Relaxed structures from a DFT study of O on Si's site at the extrinsic stacking fault on (111) in SiC (F-43m)

They can include metastable forms and reference structures, such as a clean host or a free molecule. Learned potentials proposed many of the starting structures, and made any amorphous part.

A guest at one site (C120OSi119), relaxed in r2SCAN:
240
Lattice="9.2414 -5.3355 0 0 10.671 0 0 0 25.1666" pbc="T T T"
C 2.95 0.097 1.832
C 1.559 2.506 1.832
C 4.836 2.792 1.801
C 7.701 -2.663 1.876
C 4.589 -2.613 1.88
C 6.156 0.01 1.881
C 7.73 2.652 1.88
C 0.031 5.281 1.88
C 3.086 5.327 1.881
C 9.208 5.316 1.871
C 6.162 5.369 1.88
C 1.545 8.001 1.876
O 2.749 1.587 2.241
Si 9.215 -3.596 2.509
Si 6.149 -3.524 2.508
Si 7.702 -0.895 2.509
Si 4.578 -0.8 2.514
Si 6.183 1.777 2.518
Si 1.596 4.365 2.514
Si 7.685 4.437 2.507
Si 4.63 4.466 2.518
Si 0.023 7.087 2.508
Si 3.076 7.118 2.509
Si 1.493 9.778 2.509
C 9.238 -3.566 4.393
C 6.156 -3.548 4.395
C 4.611 -0.872 4.395
C 7.704 -0.891 4.395
C 6.169 1.777 4.403
C 1.55 4.429 4.395
C 7.695 4.443 4.395
C 4.623 4.454 4.403
C 0.006 7.105 4.395
C 3.08 7.117 4.395
C 1.531 9.783 4.393
C 3.086 1.782 4.659
Si 3.074 -1.772 5.021
Si 6.157 -1.771 5.02
Si 1.529 0.883 5.038
Si 4.638 0.891 5.047
Si 7.706 0.886 5.027
Si 0.002 3.549 5.021
Si 3.09 3.571 5.046
Si 6.158 3.555 5.028
Si 9.236 3.553 5.023
Si 1.545 6.217 5.02
Si 4.62 6.231 5.028
Si 7.695 6.222 5.023
C 3.079 -1.776 6.909
C 6.16 -1.776 6.91
C 1.528 0.882 6.933
C 4.634 0.885 6.939
C 7.705 0.886 6.915
C 0.002 3.554 6.909
C 3.083 3.57 6.939
C 6.16 3.556 6.916
C 9.238 3.554 6.911
C 1.542 6.223 6.91
C 4.62 6.229 6.915
C 7.697 6.223 6.911
Si 4.62 -2.664 7.539
Si 7.701 -2.669 7.536
Si 3.08 0.001 7.544
Si 1.541 2.666 7.544
Si 7.7 2.665 7.541
Si 0.003 5.333 7.539
Si 6.158 5.336 7.541
Si 9.234 5.331 7.547
Si 1.539 8.003 7.536
Si 6.168 -0.003 7.551
Si 4.622 2.668 7.55
Si 3.082 5.343 7.551
C 4.621 -2.666 9.426
C 7.701 -2.668 9.425
C 3.08 -0.001 9.431
C 6.166 -0.002 9.435
C 1.54 2.668 9.431
C 4.622 2.668 9.435
C 7.701 2.667 9.428
C 0.002 5.334 9.426
C 3.081 5.341 9.435
C 6.16 5.336 9.428
C 9.237 5.333 9.432
C 1.54 8.003 9.425
Si 6.161 -3.556 10.058
Si 4.622 -0.889 10.061
Si 7.704 -0.891 10.061
Si -0.001 1.777 10.059
Si 3.08 1.778 10.061
Si 6.162 1.777 10.063
Si 1.541 4.447 10.061
Si 4.621 4.448 10.063
Si 7.699 4.445 10.062
Si 0.001 7.113 10.058
Si 3.081 7.117 10.061
Si 1.539 9.781 10.059
C 6.161 -3.557 11.951
C 1.54 -0.89 11.952
C 4.621 -0.889 11.953
C 7.703 -0.89 11.953
C 0 1.778 11.952
C 3.08 1.778 11.953
C 6.162 1.778 11.954
C 1.541 4.447 11.953
C 4.621 4.447 11.954
C 7.7 4.445 11.953
C 0 7.114 11.951
C 3.081 7.116 11.953
Si 4.621 -2.667 12.577
Si 7.701 -2.668 12.577
Si -0.001 0 12.576
Si 3.081 0 12.576
Si 6.162 -0.001 12.577
Si 1.54 2.668 12.576
Si 4.621 2.668 12.577
Si 7.701 2.667 12.577
Si 0.001 5.335 12.577
Si 3.081 5.337 12.577
Si 6.161 5.336 12.577
Si 1.54 8.004 12.577
C 4.621 -2.668 14.462
C 7.701 -2.668 14.462
C 0 0 14.462
C 3.081 0 14.462
C 6.162 0 14.463
C 1.54 2.668 14.462
C 4.621 2.668 14.463
C 7.702 2.668 14.463
C 0 5.336 14.462
C 3.081 5.336 14.463
C 6.161 5.336 14.463
C 1.54 8.003 14.462
Si 7.701 -4.446 15.093
Si 3.081 -1.779 15.093
Si 6.161 -1.778 15.094
Si 1.541 0.889 15.093
Si 4.621 0.889 15.094
Si 7.701 0.889 15.094
Si 0 3.557 15.093
Si 3.081 3.557 15.094
Si 6.161 3.557 15.094
Si 1.54 6.225 15.094
Si 4.621 6.225 15.094
Si 0 8.892 15.093
C 7.701 -4.446 16.985
C 3.08 -1.779 16.985
C 6.16 -1.778 16.986
C 1.541 0.89 16.984
C 4.621 0.89 16.986
C 7.701 0.889 16.986
C 0 3.557 16.985
C 3.081 3.557 16.986
C 6.162 3.558 16.986
C 1.54 6.224 16.986
C 4.621 6.225 16.986
C 0 8.892 16.985
Si 4.62 -2.667 17.611
Si 7.7 -2.667 17.609
Si 0.001 0 17.608
Si 3.081 0 17.609
Si 6.161 0 17.611
Si 1.541 2.668 17.609
Si 4.622 2.668 17.61
Si 7.702 2.668 17.61
Si 0 5.335 17.611
Si 3.081 5.336 17.611
Si 6.161 5.336 17.61
Si 1.54 8.002 17.609
C 4.62 -2.667 19.498
C 7.699 -2.667 19.495
C 0.001 0.001 19.492
C 3.081 0 19.495
C 6.161 0 19.498
C 1.54 2.668 19.495
C 4.622 2.669 19.497
C 7.702 2.668 19.497
C 0 5.335 19.498
C 3.081 5.336 19.498
C 6.162 5.337 19.497
C 1.54 8.001 19.495
Si 6.16 -3.556 20.125
Si 9.239 -3.556 20.117
Si 4.621 -0.889 20.124
Si 7.701 -0.889 20.125
Si 3.081 1.779 20.12
Si 6.162 1.779 20.125
Si 1.541 4.446 20.124
Si 4.622 4.448 20.125
Si 7.704 4.448 20.121
Si 0 7.113 20.125
Si 3.08 7.114 20.125
Si 1.54 9.78 20.117
C 6.159 -3.555 22.013
C 9.238 -3.555 22.001
C 4.621 -0.888 22.012
C 7.701 -0.889 22.013
C 3.08 1.778 22.006
C 6.163 1.779 22.012
C 1.541 4.446 22.012
C 4.623 4.448 22.012
C 7.706 4.449 22.005
C 0 7.112 22.013
C 3.08 7.114 22.013
C 1.54 9.778 22.001
Si 7.7 -4.445 22.635
Si 3.079 -1.777 22.634
Si 6.16 -1.777 22.641
Si 1.534 0.886 22.614
Si 4.621 0.892 22.636
Si 7.702 0.888 22.643
Si 0 3.555 22.634
Si 3.083 3.556 22.636
Si 6.168 3.561 22.633
Si 1.541 6.224 22.641
Si 4.62 6.227 22.643
Si 0.001 8.891 22.635
C 7.698 -4.443 24.523
C 3.076 -1.774 24.525
C 6.159 -1.775 24.531
C 1.524 0.88 24.488
C 4.617 0.894 24.525
C 7.704 0.884 24.534
C 0.002 3.551 24.525
C 3.082 3.552 24.525
C 6.176 3.566 24.512
C 1.542 6.222 24.531
C 4.618 6.23 24.534
C 0.001 8.889 24.523
Si 3.06 0.016 25.115
Si 1.544 2.642 25.115
Si 4.63 2.673 25.144
Si 9.232 5.33 25.146
Si 4.614 -2.656 25.158
Si 7.7 -2.668 25.154
Si 6.157 0.004 25.159
Si 7.705 2.665 25.157
Si 0.007 5.324 25.158
Si 3.082 5.33 25.159
Si 6.16 5.34 25.157
Si 1.54 8.002 25.154

A guest at one site (C120OSi119), relaxed in r2SCAN:
240
Lattice="9.2414 -5.3355 0 0 10.671 0 0 0 25.1666" pbc="T T T"
Si 4.627 -2.669 -0.002
Si 7.709 -2.645 0.007
Si 3.062 -0.014 0.003
Si 6.151 0.009 -0.002
Si 1.519 2.659 0.003
Si 4.616 2.665 -0.001
Si 7.7 2.691 0.01
Si 0.002 5.342 -0.002
Si 3.083 5.323 -0.002
Si 6.181 5.323 0.01
Si 1.564 7.999 0.007
C 7.7 -2.662 1.888
C 3.073 -0.005 1.884
C 6.156 0.002 1.885
C 9.239 0.003 1.885
C 1.532 2.664 1.884
C 4.615 2.665 1.885
C 7.697 2.669 1.89
C 3.079 5.33 1.885
C 6.16 5.332 1.89
C 1.544 8 1.888
C 4.622 8 1.885
C 9.236 5.332 2.12
Si 6.163 -3.558 2.514
Si 9.235 -3.549 2.525
Si 4.617 -0.892 2.512
Si 7.698 -0.885 2.515
Si 3.073 1.775 2.512
Si 6.156 1.779 2.515
Si 1.536 4.445 2.512
Si 4.618 4.443 2.515
Si 7.689 4.439 2.526
Si 0 7.117 2.514
Si 3.082 7.11 2.515
Si 1.544 9.773 2.525
C 9.238 -3.545 4.42
C 4.619 -0.891 4.4
C 7.699 -0.886 4.402
C 3.076 1.776 4.4
C 6.157 1.777 4.402
C 9.24 1.779 4.401
C 1.538 4.446 4.4
C 4.617 4.443 4.402
C 7.689 4.439 4.422
C 3.082 7.111 4.402
C 6.161 7.113 4.401
C 1.548 9.774 4.42
Si 6.16 -1.779 5.028
Si 9.239 -1.773 5.037
Si 1.536 0.887 5.032
Si 4.617 0.887 5.028
Si 7.699 0.891 5.029
Si 3.077 3.555 5.028
Si 6.153 3.553 5.038
Si 9.239 3.557 5.034
Si 1.539 6.225 5.028
Si 4.621 6.222 5.029
Si 7.7 6.223 5.033
Si 3.084 8.888 5.037
C 6.16 -1.779 6.916
C 9.24 -1.775 6.923
C 1.539 0.889 6.92
C 4.618 0.888 6.916
C 7.699 0.89 6.917
C 3.078 3.556 6.916
C 6.155 3.554 6.924
C 9.24 3.555 6.921
C 1.539 6.225 6.916
C 4.62 6.223 6.917
C 7.699 6.224 6.921
C 3.083 8.889 6.923
Si 7.7 -2.668 7.545
Si 3.079 -0.002 7.545
Si 6.159 -0.001 7.542
Si 9.24 0.002 7.546
Si 1.538 2.668 7.545
Si 4.617 2.665 7.546
Si 7.699 2.667 7.546
Si 3.079 5.335 7.542
Si 6.159 5.334 7.546
Si 9.24 5.335 7.545
Si 1.54 8.002 7.545
Si 4.622 8.001 7.545
C 7.7 -2.668 9.431
C 3.08 -0.001 9.431
C 6.16 0 9.429
C 9.24 0.001 9.432
C 1.539 2.668 9.431
C 4.618 2.666 9.432
C 7.7 2.667 9.432
C 3.079 5.335 9.429
C 6.159 5.335 9.432
C 9.24 5.335 9.432
C 1.54 8.002 9.431
C 4.621 8.002 9.432
Si 6.161 -3.558 10.063
Si 9.24 -3.557 10.062
Si 4.62 -0.89 10.062
Si 7.7 -0.889 10.062
Si 3.079 1.778 10.062
Si 6.159 1.778 10.062
Si 9.24 1.779 10.063
Si 1.539 4.446 10.062
Si 4.619 4.445 10.062
Si 7.7 4.446 10.062
Si 3.08 7.113 10.062
Si 1.539 9.781 10.062
C 6.161 -3.557 11.955
C 1.54 -0.89 11.954
C 4.62 -0.89 11.954
C 7.701 -0.889 11.954
C -0.001 1.778 11.954
C 3.08 1.778 11.954
C 6.16 1.778 11.954
C 1.54 4.446 11.954
C 4.62 4.446 11.954
C 7.7 4.446 11.954
C -0.001 7.114 11.955
C 3.08 7.114 11.954
Si 4.62 -2.668 12.578
Si 7.701 -2.668 12.578
Si -0.001 0 12.578
Si 3.08 0 12.578
Si 6.16 0 12.578
Si 1.54 2.668 12.578
Si 4.62 2.667 12.578
Si 7.7 2.668 12.578
Si -0.001 5.336 12.578
Si 3.08 5.335 12.578
Si 6.16 5.335 12.578
Si 1.54 8.003 12.578
C 4.621 -2.668 14.464
C 7.701 -2.667 14.464
C 0 0 14.464
C 3.081 0 14.464
C 6.161 0 14.464
C 1.54 2.668 14.464
C 4.621 2.668 14.464
C 7.701 2.668 14.464
C 0 5.336 14.464
C 3.08 5.336 14.464
C 6.161 5.336 14.464
C 1.54 8.003 14.464
Si 7.701 -4.446 15.095
Si 3.08 -1.778 15.095
Si 6.161 -1.778 15.095
Si 1.54 0.889 15.095
Si 4.621 0.89 15.095
Si 7.701 0.889 15.096
Si 0 3.557 15.095
Si 3.081 3.557 15.095
Si 6.161 3.557 15.095
Si 1.54 6.224 15.095
Si 4.621 6.225 15.096
Si 0 8.892 15.095
C 7.701 -4.446 16.987
C 3.08 -1.778 16.986
C 6.161 -1.777 16.988
C 1.541 0.89 16.987
C 4.622 0.89 16.988
C 7.702 0.889 16.988
C 0 3.557 16.986
C 3.082 3.558 16.988
C 6.162 3.558 16.987
C 1.541 6.224 16.988
C 4.621 6.225 16.988
C 0 8.892 16.987
Si 4.62 -2.667 17.612
Si 7.701 -2.666 17.611
Si 0 0 17.61
Si 3.082 0.001 17.61
Si 6.161 0.001 17.614
Si 1.541 2.669 17.61
Si 4.623 2.669 17.612
Si 7.702 2.668 17.612
Si 0.001 5.335 17.612
Si 3.081 5.336 17.614
Si 6.161 5.336 17.612
Si 1.541 8.003 17.611
C 4.619 -2.666 19.498
C 7.701 -2.666 19.497
C 0.001 0.001 19.496
C 3.082 0.001 19.496
C 6.162 0.001 19.502
C 1.542 2.669 19.496
C 4.624 2.67 19.498
C 7.702 2.668 19.499
C 0.001 5.333 19.498
C 3.082 5.336 19.502
C 6.161 5.336 19.499
C 1.542 8.002 19.497
Si 6.159 -3.554 20.122
Si 1.542 -0.89 20.118
Si 4.621 -0.888 20.128
Si 7.702 -0.889 20.129
Si 0 1.781 20.118
Si 3.084 1.781 20.12
Si 6.162 1.78 20.129
Si 1.541 4.446 20.128
Si 4.622 4.447 20.129
Si 7.702 4.447 20.124
Si 0.001 7.111 20.122
Si 3.081 7.114 20.129
C 6.158 -3.553 22.006
C 1.545 -0.889 22.003
C 4.621 -0.888 22.017
C 7.702 -0.887 22.018
C 0.002 1.783 22.003
C 3.087 1.782 22.006
C 6.162 1.781 22.019
C 1.542 4.446 22.016
C 4.623 4.446 22.019
C 7.704 4.448 22.012
C 0.002 7.109 22.006
C 3.082 7.114 22.018
Si 7.71 -4.443 22.621
Si 3.082 -1.778 22.643
Si 6.162 -1.777 22.645
Si 1.544 0.892 22.603
Si 4.619 0.89 22.642
Si 7.704 0.894 22.645
Si 0.001 3.558 22.643
Si 3.08 3.555 22.642
Si 6.165 3.559 22.646
Si 1.542 6.225 22.645
Si 4.626 6.225 22.645
Si 0.007 8.899 22.621
C 7.6 -4.354 24.469
C 3.086 -1.781 24.533
C 6.158 -1.768 24.534
C 1.491 0.861 24.492
C 4.599 0.892 24.532
C 7.701 0.899 24.535
C 3.072 3.538 24.532
C 0 3.563 24.533
C 6.161 3.557 24.537
C 1.548 6.217 24.534
C 4.629 6.22 24.535
C 0.029 8.758 24.469
O 0.255 0.148 24.854

A guest at one site (C120OSi119), relaxed in r2SCAN:
240
Lattice="9.2414 -5.3355 0 0 10.671 0 0 0 25.1666" pbc="T T T"
Si 7.675 2.661 0.031
Si 1.567 7.997 0.031
O 0.001 10.294 0.269
C 0 10.508 1.804
C 7.703 -2.693 1.862
C 3.082 -0.022 1.878
C 6.16 -0.025 1.883
C 1.538 2.642 1.862
C 4.617 2.646 1.882
C 7.681 2.623 1.904
C 0 5.316 1.881
C 3.082 5.31 1.883
C 6.159 5.313 1.878
C 1.561 7.959 1.904
C 4.625 7.982 1.882
Si 0 1.713 2.415
Si 4.622 -0.914 2.507
Si 7.704 -0.916 2.503
Si 6.147 1.744 2.519
Si 3.076 1.755 2.501
Si 1.538 4.42 2.503
Si 4.619 4.422 2.507
Si 7.674 4.391 2.507
Si 0 7.086 2.516
Si 3.095 7.08 2.519
Si 6.165 7.091 2.501
Si 1.568 9.727 2.507
C 0 1.72 4.337
C 4.62 -0.913 4.395
C 7.702 -0.918 4.389
C 3.079 1.755 4.39
C 6.156 1.75 4.403
C 1.54 4.418 4.389
C 4.622 4.422 4.395
C 7.701 4.418 4.392
C 0 7.088 4.4
C 3.086 7.086 4.403
C 6.163 7.091 4.39
C 1.541 9.753 4.392
Si 6.161 -1.803 5.02
Si 1.54 0.861 5.008
Si 4.616 0.865 5.025
Si 7.7 0.862 5.023
Si 0 3.516 4.994
Si 3.081 3.533 5.02
Si 6.158 3.53 5.024
Si 1.541 6.197 5.023
Si 4.625 6.2 5.025
Si 7.702 6.196 5.008
Si 0 8.866 5.021
Si 3.083 8.866 5.024
C 6.161 -1.797 6.907
C 1.538 0.87 6.9
C 4.618 0.87 6.911
C 7.701 0.868 6.909
C 0 3.527 6.89
C 3.081 3.538 6.907
C 6.162 3.538 6.91
C 1.541 6.203 6.909
C 4.623 6.206 6.911
C 7.703 6.205 6.9
C 0 8.873 6.908
C 3.08 8.873 6.91
Si 7.702 -2.688 7.53
Si 3.078 -0.018 7.535
Si 6.16 -0.019 7.536
Si 1.54 2.648 7.53
Si 7.702 2.648 7.536
Si 4.62 2.65 7.537
Si 0 5.311 7.528
Si 3.082 5.317 7.536
Si 6.164 5.318 7.535
Si 1.54 7.984 7.536
Si 4.621 7.986 7.537
Si 0 10.653 7.532
C 7.702 -2.68 9.419
C 3.079 -0.011 9.422
C 6.161 -0.012 9.423
C 1.54 2.656 9.419
C 4.621 2.657 9.424
C 7.702 2.655 9.423
C 0 5.32 9.418
C 3.081 5.324 9.423
C 6.163 5.324 9.422
C 1.54 7.991 9.423
C 4.621 7.992 9.424
C 0 10.66 9.421
Si 4.62 -0.899 10.056
Si 7.701 -0.901 10.054
Si 0 1.768 10.054
Si 3.08 1.769 10.055
Si 6.161 1.768 10.056
Si 1.54 4.435 10.054
Si 4.622 4.437 10.056
Si 7.702 4.436 10.055
Si 0 7.101 10.053
Si 3.081 7.104 10.056
Si 6.162 7.104 10.055
Si 1.54 9.771 10.055
C 4.62 -0.892 11.949
C 7.701 -0.892 11.948
C 0 1.776 11.948
C 3.08 1.776 11.948
C 6.161 1.776 11.949
C 1.54 4.443 11.948
C 4.621 4.444 11.949
C 7.702 4.443 11.948
C 0 7.11 11.947
C 3.081 7.111 11.949
C 6.162 7.112 11.948
C 1.54 9.779 11.948
Si 7.702 -2.669 12.575
Si 3.08 -0.001 12.575
Si 6.161 -0.001 12.575
Si 1.54 2.666 12.575
Si 4.621 2.666 12.575
Si 7.702 2.666 12.574
Si 0 5.334 12.575
Si 3.08 5.334 12.575
Si 6.162 5.334 12.575
Si 1.54 8.001 12.574
Si 4.621 8.002 12.575
Si 0 10.669 12.575
C 4.62 -2.662 14.462
C 7.702 -2.661 14.462
C 0 0.005 14.462
C 3.08 0.006 14.461
C 6.161 0.006 14.462
C 1.54 2.674 14.462
C 4.621 2.673 14.462
C 7.702 2.673 14.461
C 0 5.342 14.462
C 3.08 5.342 14.462
C 6.162 5.341 14.461
C 1.54 8.008 14.461
Si 7.702 -4.439 15.095
Si 3.079 -1.772 15.094
Si 6.161 -1.771 15.094
Si 1.54 0.897 15.095
Si 4.62 0.896 15.095
Si 7.702 0.897 15.097
Si 0 3.566 15.097
Si 3.081 3.564 15.094
Si 6.163 3.564 15.094
Si 1.54 6.232 15.097
Si 4.621 6.231 15.095
Si 0 8.899 15.096
C 7.702 -4.431 16.988
C 3.077 -1.764 16.987
C 6.16 -1.764 16.987
C 1.539 0.905 16.988
C 4.62 0.903 16.988
C 7.701 0.904 16.992
C 0 3.576 16.991
C 3.082 3.572 16.987
C 6.164 3.571 16.987
C 1.54 6.24 16.992
C 4.622 6.238 16.988
C 0 8.907 16.99
Si 4.618 -2.652 17.611
Si 7.701 -2.65 17.613
Si 0 0.015 17.615
Si 3.078 0.014 17.615
Si 6.16 0.015 17.616
Si 1.54 2.685 17.613
Si 4.624 2.684 17.611
Si 7.703 2.683 17.619
Si 6.163 5.35 17.615
Si 0 5.357 17.624
Si 3.082 5.351 17.616
Si 1.539 8.019 17.619
C 4.615 -2.645 19.494
C 7.701 -2.643 19.498
C 0 0.022 19.504
C 3.076 0.021 19.502
C 6.159 0.021 19.503
C 1.541 2.693 19.498
C 4.627 2.691 19.494
C 7.703 2.691 19.51
C 0 5.369 19.519
C 3.082 5.357 19.503
C 6.165 5.357 19.502
C 1.539 8.027 19.51
Si 6.155 -3.53 20.117
Si 1.536 -0.867 20.138
Si 4.617 -0.867 20.129
Si 7.7 -0.864 20.133
Si 0 1.804 20.124
Si 3.086 1.805 20.117
Si 6.162 1.8 20.132
Si 1.541 4.471 20.133
Si 4.625 4.468 20.129
Si 7.705 4.468 20.138
Si 3.08 7.136 20.132
Si 0 7.153 20.159
C 6.147 -3.521 21.994
C 1.538 -0.858 22.033
C 4.614 -0.864 22.016
C 7.701 -0.86 22.02
C 0 1.806 22.007
C 3.094 1.814 21.994
C 6.164 1.803 22.019
C 1.54 4.476 22.02
C 4.627 4.472 22.016
C 7.703 4.477 22.033
C 3.077 7.138 22.019
C 0 7.174 22.074
Si 7.694 -4.41 22.621
Si 6.156 -1.751 22.641
Si 1.547 0.925 22.621
Si 4.621 0.914 22.643
Si 0 3.581 22.643
Si 3.085 3.584 22.641
Si 4.62 6.25 22.643
Si 3.078 -1.756 22.652
Si 7.701 0.918 22.657
Si 6.163 3.579 22.652
Si 1.54 6.254 22.657
Si 0 8.979 22.724
C 7.494 -4.311 24.439
C 1.748 1.024 24.439
C 3.08 -1.77 24.54
C 6.149 -1.746 24.528
C 4.638 0.905 24.531
C 7.706 0.902 24.541
C 0 3.575 24.529
C 3.092 3.589 24.528
C 6.161 3.565 24.54
C 1.536 6.237 24.541
C 4.603 6.24 24.531
C 0 8.924 24.704
Si 7.696 -2.639 25.148
Si 1.546 2.696 25.148
Si 4.624 -2.66 25.159
Si 3.095 0.004 25.158
Si 6.162 0.014 25.161
Si 4.617 2.676 25.159
Si 0 5.344 25.162
Si 3.08 5.35 25.161
Si 6.146 5.34 25.158

A guest at one site (C120OSi119), relaxed in r2SCAN:
240
Lattice="9.2414 -5.3355 0 0 10.671 0 0 0 25.1666" pbc="T T T"
Si 7.692 -2.647 0.003
Si 1.485 2.587 -0.001
Si 7.744 2.757 -0.001
Si 6.139 5.334 0.003
C 4.627 -2.671 1.88
C 7.699 -2.66 1.888
C 3.084 -0.009 1.877
C 6.166 0.01 1.88
C 1.531 2.651 1.88
C 4.619 2.666 1.88
C 7.711 2.685 1.88
C 0 5.338 1.88
C 3.075 5.327 1.88
C 6.153 5.334 1.888
C 1.55 8.005 1.877
C 9.236 -5.332 2.144
Si 6.164 -3.559 2.513
Si 9.232 -3.543 2.531
Si 1.552 -0.896 2.522
Si 4.627 -0.892 2.507
Si 7.702 -0.883 2.512
Si 3.078 1.77 2.506
Si 6.165 1.786 2.505
Si 1.536 4.439 2.505
Si 4.616 4.443 2.512
Si 7.684 4.448 2.531
Si 0.006 7.12 2.506
Si 3.086 7.11 2.508
C 6.162 -3.558 4.4
C 9.239 -3.544 4.424
C 1.553 -0.897 4.417
C 4.625 -0.891 4.396
C 7.702 -0.885 4.4
C 3.079 1.776 4.394
C 6.162 1.781 4.394
C 1.538 4.444 4.394
C 4.617 4.444 4.4
C 7.688 4.442 4.424
C 0.002 7.117 4.394
C 3.084 7.111 4.396
Si 7.701 -4.446 5.035
Si 3.088 -1.783 5.032
Si 6.164 -1.778 5.026
Si 9.24 -1.771 5.036
Si 1.54 0.888 5.029
Si 4.622 0.888 5.021
Si 7.702 0.893 5.024
Si 3.078 3.554 5.024
Si 6.154 3.554 5.037
Si 1.542 6.225 5.021
Si 4.622 6.222 5.026
Si 0.001 8.894 5.029
C 7.7 -4.445 6.921
C 3.086 -1.781 6.918
C 6.162 -1.778 6.914
C 1.541 0.889 6.917
C 4.621 0.889 6.91
C 7.702 0.892 6.912
C 0 3.562 6.921
C 3.079 3.556 6.912
C 6.156 3.555 6.921
C 1.541 6.225 6.91
C 4.621 6.224 6.914
C 0.001 8.892 6.917
Si 4.624 -2.669 7.542
Si 7.702 -2.666 7.543
Si 0 0 7.542
Si 3.082 -0.001 7.54
Si 6.162 0.001 7.538
Si 1.539 2.668 7.542
Si 4.618 2.666 7.542
Si 7.7 2.668 7.542
Si 0 5.339 7.542
Si 3.08 5.335 7.538
Si 6.16 5.335 7.543
Si 1.542 8.003 7.54
C 4.622 -2.669 9.428
C 7.701 -2.667 9.429
C 0 0 9.428
C 3.081 0 9.427
C 6.161 0.001 9.425
C 1.54 2.668 9.428
C 4.619 2.667 9.428
C 7.701 2.668 9.428
C 0 5.338 9.428
C 3.08 5.335 9.425
C 6.16 5.335 9.429
C 1.541 8.003 9.427
Si 6.162 -3.557 10.06
Si 1.541 -0.889 10.058
Si 4.622 -0.889 10.058
Si 7.701 -0.888 10.058
Si 0 1.779 10.059
Si 3.08 1.778 10.059
Si 6.16 1.779 10.058
Si 1.54 4.447 10.058
Si 4.62 4.446 10.058
Si 7.701 4.446 10.059
Si 0 7.115 10.059
Si 3.081 7.114 10.058
C 4.621 -0.889 11.95
C 3.081 7.114 11.95
C 6.161 -3.557 11.951
C 1.541 -0.889 11.95
C 7.701 -0.889 11.95
C 0 1.779 11.951
C 3.08 1.779 11.951
C 6.161 1.779 11.95
C 1.54 4.447 11.95
C 4.62 4.446 11.95
C 7.701 4.446 11.951
C 0 7.115 11.951
Si 4.621 -2.668 12.574
Si 7.701 -2.667 12.575
Si 0 0 12.574
Si 3.081 0 12.574
Si 6.161 0 12.574
Si 1.54 2.668 12.574
Si 4.621 2.668 12.574
Si 7.701 2.668 12.574
Si 0 5.336 12.574
Si 3.081 5.336 12.574
Si 6.161 5.335 12.575
Si 1.54 8.003 12.574
C 4.621 -2.668 14.46
C 7.701 -2.667 14.461
C 0 0 14.46
C 3.081 0.001 14.459
C 6.162 0 14.46
C 1.54 2.669 14.46
C 4.621 2.668 14.46
C 7.701 2.668 14.46
C 0 5.336 14.46
C 3.081 5.335 14.46
C 6.161 5.336 14.461
C 1.54 8.003 14.459
Si 7.701 -4.446 15.092
Si 3.08 -1.778 15.089
Si 6.161 -1.778 15.092
Si 1.54 0.89 15.09
Si 4.622 0.89 15.091
Si 7.702 0.889 15.092
Si 0 3.557 15.092
Si 3.081 3.557 15.092
Si 6.161 3.557 15.092
Si 1.54 6.224 15.091
Si 4.62 6.225 15.092
Si 0 8.893 15.09
C 7.7 -4.445 16.984
C 3.08 -1.778 16.979
C 6.161 -1.777 16.984
C 1.54 0.89 16.982
C 4.623 0.891 16.982
C 7.702 0.89 16.985
C 0 3.557 16.985
C 3.081 3.557 16.985
C 6.161 3.558 16.985
C 1.541 6.223 16.982
C 4.62 6.225 16.984
C 0 8.892 16.982
Si 4.619 -2.666 17.605
Si 7.701 -2.666 17.61
Si -0.001 0.001 17.605
Si 3.083 0.001 17.602
Si 6.162 0.001 17.61
Si 1.54 2.668 17.609
Si 4.621 2.668 17.61
Si 7.701 2.668 17.609
Si 0 5.335 17.61
Si 3.081 5.335 17.61
Si 6.16 5.336 17.61
Si 1.541 8.001 17.602
C 4.616 -2.665 19.49
C 7.7 -2.666 19.497
C 0.001 0 19.49
C 3.085 0.002 19.485
C 6.163 0.002 19.497
C 1.539 2.667 19.496
C 4.621 2.668 19.498
C 7.701 2.669 19.496
C 0.001 5.336 19.498
C 3.08 5.334 19.497
C 6.159 5.337 19.497
C 1.541 7.999 19.485
Si 6.154 -3.552 20.118
Si 9.239 -3.558 20.121
Si 1.547 -0.893 20.099
Si 4.622 -0.888 20.12
Si 7.702 -0.887 20.128
Si 3.081 1.777 20.119
Si 6.162 1.78 20.126
Si 1.54 4.445 20.126
Si 4.62 4.445 20.128
Si 7.701 4.449 20.121
Si 0.002 7.115 20.119
Si 3.08 7.113 20.12
C 9.24 -3.562 22.009
C 6.147 -3.548 21.997
C 1.556 -0.898 21.972
C 4.624 -0.886 22.008
C 7.705 -0.884 22.018
C 3.079 1.773 22.01
C 6.163 1.782 22.015
C 1.539 4.443 22.015
C 4.618 4.441 22.019
C 7.705 4.451 22.009
C 0.005 7.119 22.01
C 3.079 7.11 22.008
Si 7.692 -4.44 22.628
Si 3.09 -1.784 22.631
Si 6.162 -1.774 22.642
Si 9.24 -1.784 22.643
Si 1.537 0.864 22.6
Si 4.622 0.889 22.639
Si 7.708 0.901 22.642
Si 3.074 3.545 22.642
Si 6.166 3.561 22.643
Si 1.541 6.224 22.639
Si 4.617 6.222 22.642
Si 0.021 8.909 22.6
C 7.486 -4.322 24.453
C 3.114 -1.798 24.522
C 9.236 -1.787 24.533
C 6.161 -1.745 24.531
C 1.521 0.728 24.483
C 4.621 0.895 24.527
C 7.733 0.944 24.531
C 3.049 3.503 24.531
C 6.166 3.567 24.533
C 1.536 6.223 24.527
C 4.592 6.209 24.532
C 0.13 8.99 24.483
O 0.332 -0.191 24.892
Si 4.638 -2.677 25.158
Si 3.107 -0.039 25.161
Si 6.173 0.033 25.16
Si 4.62 2.663 25.161
Si 0.004 5.339 25.161
Si 3.058 5.308 25.16
Si 1.588 8 25.161
